Relaxed structures: Pm-3m KTaO3(100) on Pm-3m BaSnO3(100)

2 cells of KTaO3(100) on 2 of BaSnO3(100), with [01-1] along [011]; the film is strained by +3.5% and +3.5% in the plane and −1.1% along its normal. The learned potential PET-MAD placed the film on the substrate, for up to three pairs of terminations. DFT then relaxed up to 6 Å on each side of the interface, with the rest of the substrate held and the rest of the film rigid, and the same atoms of each slab alone.

The interface (10 Ba, 10 K, 60 O, 10 Sn and 10 Ta atoms), relaxed in r2SCAN+rVV10:
100
Lattice="4.1233 4.1233 0 -4.1233 4.1233 0 0 0 53.76" pbc="T T F"
O 2.059 2.06 6.675
O 2.059 6.183 6.675
Ba -4.122 4.122 6.799
Ba 0.001 4.122 6.799
O 0 2.06 8.736
O -2.061 4.122 8.736
O 2.062 4.122 8.736
Sn -2.063 6.183 8.714
O 0 6.183 8.736
Sn 2.061 6.183 8.714
O -2.063 2.062 10.785
O 2.061 2.062 10.785
Ba -0.003 4.12 10.814
Ba 4.121 4.12 10.814
Sn -2.062 2.062 12.848
O 0 2.062 12.848
Sn 2.062 2.062 12.848
O -2.062 4.123 12.848
O 2.062 4.123 12.848
O 0 6.185 12.848
Ba 0 0 14.91
O -2.062 2.062 14.91
O 2.062 2.062 14.91
Ba 0 4.123 14.91
Sn -2.062 2.062 16.971
O 0 2.062 16.971
Sn 2.062 2.062 16.971
O -2.062 4.123 16.971
O 2.062 4.123 16.971
O 0 6.185 16.971
Ba 0 0 19.033
O -2.062 2.062 19.033
O 2.062 2.062 19.033
Ba 0 4.123 19.033
Sn -2.06 2.063 21.072
O 0.004 2.063 21.092
Sn 2.063 2.063 21.104
O -2.062 4.128 21.092
O 2.065 4.122 21.095
O -0.002 6.187 21.095
O -2.057 2.067 23.102
Ba 0.002 0.002 23.21
O 2.062 2.062 23.196
Ba 0.003 4.127 23.164
Sn -2.057 2.067 25.095
O -0.022 2.107 25.208
O -2.017 4.102 25.209
O 2.029 4.153 25.2
O 0.03 6.153 25.201
Sn 2.063 2.063 25.267
K 0.028 4.152 27.104
O 2.081 2.082 27.33
Ta 2.259 2.261 29.139
O -0.055 2.122 29.217
O -2.002 4.07 29.217
O 2.091 4.19 29.206
O 0.065 6.216 29.206
Ta -1.923 2.202 29.388
K 0.108 0.11 31.184
O -1.998 2.127 31.237
O 2.117 2.119 31.23
K 0.087 4.212 31.211
Ta -1.989 2.136 33.201
O 0.072 2.136 33.201
Ta 2.134 2.136 33.201
O -1.99 4.197 33.201
O 2.134 4.197 33.201
O 0.072 6.259 33.201
K 0.072 0.074 35.169
O -1.989 2.136 35.169
O 2.134 2.136 35.169
K 0.072 4.197 35.169
Ta -1.989 2.136 37.138
O 0.072 2.136 37.138
Ta 2.134 2.136 37.138
O -1.99 4.197 37.138
O 2.134 4.197 37.138
O 0.072 6.259 37.138
K 0.072 0.074 39.106
O -1.989 2.136 39.106
O 2.134 2.136 39.106
K 0.072 4.197 39.106
Ta -1.989 2.136 41.074
O 0.072 2.136 41.074
Ta 2.134 2.136 41.074
O -1.99 4.197 41.074
O 2.134 4.197 41.074
O 0.072 6.259 41.074
O -2.005 2.12 43.02
O -1.993 6.248 43.05
K -4.039 4.206 43.066
K 0.104 4.223 43.103
Ta -1.933 6.309 44.893
O 0.093 2.087 45.124
O 2.136 4.067 45.118
O -2.031 4.213 45.129
O -0.053 6.258 45.12
Ta -1.877 2.242 45.228
O -2.022 2.094 46.99
K -4.064 4.179 47.074

The strained slab of Pm-3m KTaO3(100) alone (10 K, 30 O and 10 Ta atoms), relaxed in r2SCAN+rVV10:
50
Lattice="4.1233 4.1233 0 -4.1233 4.1233 0 0 0 33.6" pbc="T T F"
K 0.059 4.19 6.896
O 2.1 2.101 6.957
Ta 2.25 2.255 8.72
O -0.048 2.142 8.82
O -1.985 4.079 8.822
O 2.091 4.228 8.805
O 0.101 6.218 8.807
Ta -1.931 2.197 9.049
K 0.111 0.115 10.844
O -1.984 2.143 10.888
O 2.126 2.131 10.905
K 0.091 4.219 10.882
Ta -1.982 2.147 12.863
O 0.08 2.147 12.863
Ta 2.141 2.146 12.863
O -1.982 4.208 12.863
O 2.141 4.208 12.863
O 0.08 6.27 12.863
K 0.08 0.085 14.831
O -1.982 2.147 14.831
O 2.141 2.146 14.831
K 0.08 4.208 14.831
Ta -1.982 2.147 16.8
O 0.08 2.147 16.8
Ta 2.141 2.146 16.8
O -1.982 4.208 16.8
O 2.141 4.208 16.8
O 0.08 6.27 16.8
K 0.08 0.085 18.768
O -1.982 2.147 18.768
O 2.141 2.146 18.768
K 0.08 4.208 18.768
Ta -1.982 2.147 20.736
O 0.08 2.147 20.736
Ta 2.141 2.146 20.736
O -1.982 4.208 20.736
O 2.141 4.208 20.736
O 0.08 6.27 20.736
K 0.092 0.094 22.728
O -1.997 2.131 22.682
O -1.985 6.259 22.712
K 0.111 4.234 22.765
Ta -1.925 6.319 24.556
O 0.101 2.098 24.787
O 2.144 4.078 24.78
O -2.024 4.224 24.791
O -0.045 6.269 24.782
Ta -1.87 2.253 24.891
K 0.067 0.067 26.736
O -2.015 2.105 26.652

The interface (10 Ba, 10 K, 60 O, 10 Sn and 10 Ta atoms), relaxed in r2SCAN+rVV10:
100
Lattice="4.1233 4.1233 0 -4.1233 4.1233 0 0 0 56" pbc="T T F"
O -0.001 2.059 7.524
Sn 2.06 2.06 7.543
O -2.059 4.122 7.524
O 2.064 4.122 7.524
O -0.001 6.182 7.524
Sn 2.06 6.184 7.543
Ba -0.002 4.12 9.516
Ba -0.002 8.243 9.516
O -2.062 6.184 9.569
O 2.062 6.184 9.569
O 0.001 2.061 11.625
O -2.059 4.122 11.626
O 2.064 4.122 11.626
Sn -2.061 6.183 11.631
O 0.001 6.184 11.625
Sn 2.062 6.183 11.631
Ba 0 0 13.686
O -2.062 2.062 13.686
O 2.062 2.062 13.686
Ba 0 4.123 13.686
Sn -2.062 2.062 15.747
O 0 2.062 15.747
Sn 2.062 2.062 15.747
O -2.062 4.123 15.747
O 2.062 4.123 15.747
O 0 6.185 15.747
Ba 0 0 17.809
O -2.062 2.062 17.809
O 2.062 2.062 17.809
Ba 0 4.123 17.809
Sn -2.062 2.062 19.871
O 0 2.062 19.871
Sn 2.062 2.062 19.871
O -2.062 4.123 19.871
O 2.062 4.123 19.871
O 0 6.185 19.871
Ba -0.001 0 21.916
O -2.061 2.06 21.925
O 2.061 2.064 21.933
Ba 0 4.124 21.9
Sn -2.062 2.063 24.001
O -0.007 2.076 23.976
Sn 2.061 2.062 24.005
O -2.049 4.117 23.971
O 2.048 4.131 23.979
O 0.007 6.173 23.974
Ba -0.001 4.129 25.849
Ba 4.119 4.122 25.972
O -2.059 6.18 26.023
O -2.063 2.067 26.066
K -2.029 2.109 28.629
O 0.001 0.019 28.717
Ta 0.172 0.19 30.49
O 0.01 2.149 30.571
O -1.992 4.15 30.571
O 1.987 4.188 30.588
O 0.047 6.129 30.588
Ta 0.111 4.253 30.801
K -1.994 2.147 32.627
K 2.149 2.168 32.594
O 0.05 4.192 32.643
O 0.038 0.057 32.651
Ta 0.055 0.074 34.61
O 0.055 2.135 34.61
O -2.006 4.197 34.61
Ta 0.055 4.197 34.61
O 2.117 4.197 34.61
O 0.055 6.259 34.61
O 0.055 0.074 36.579
K -2.006 2.135 36.579
K 2.117 2.135 36.579
O 0.055 4.197 36.579
Ta 0.055 0.074 38.547
O 0.055 2.135 38.547
O -2.006 4.197 38.547
Ta 0.055 4.197 38.547
O 2.117 4.197 38.547
O 0.055 6.259 38.547
O 0.055 0.074 40.515
K -2.006 2.135 40.515
K 2.117 2.135 40.515
O 0.055 4.197 40.515
Ta 0.055 0.074 42.484
O 0.055 2.135 42.484
O -2.006 4.197 42.484
Ta 0.055 4.197 42.484
O 2.117 4.197 42.484
O 0.055 6.259 42.484
O 0.04 4.181 44.429
O 0.052 0.063 44.46
K 2.129 2.144 44.475
K -1.975 2.161 44.513
Ta 0.112 0.124 46.303
O 0.058 2.005 46.528
O 2.138 4.149 46.534
O -2.131 4.196 46.529
O 0.014 6.275 46.538
Ta 0.168 4.304 46.638
O 0.022 4.155 48.4
K 2.104 2.117 48.483
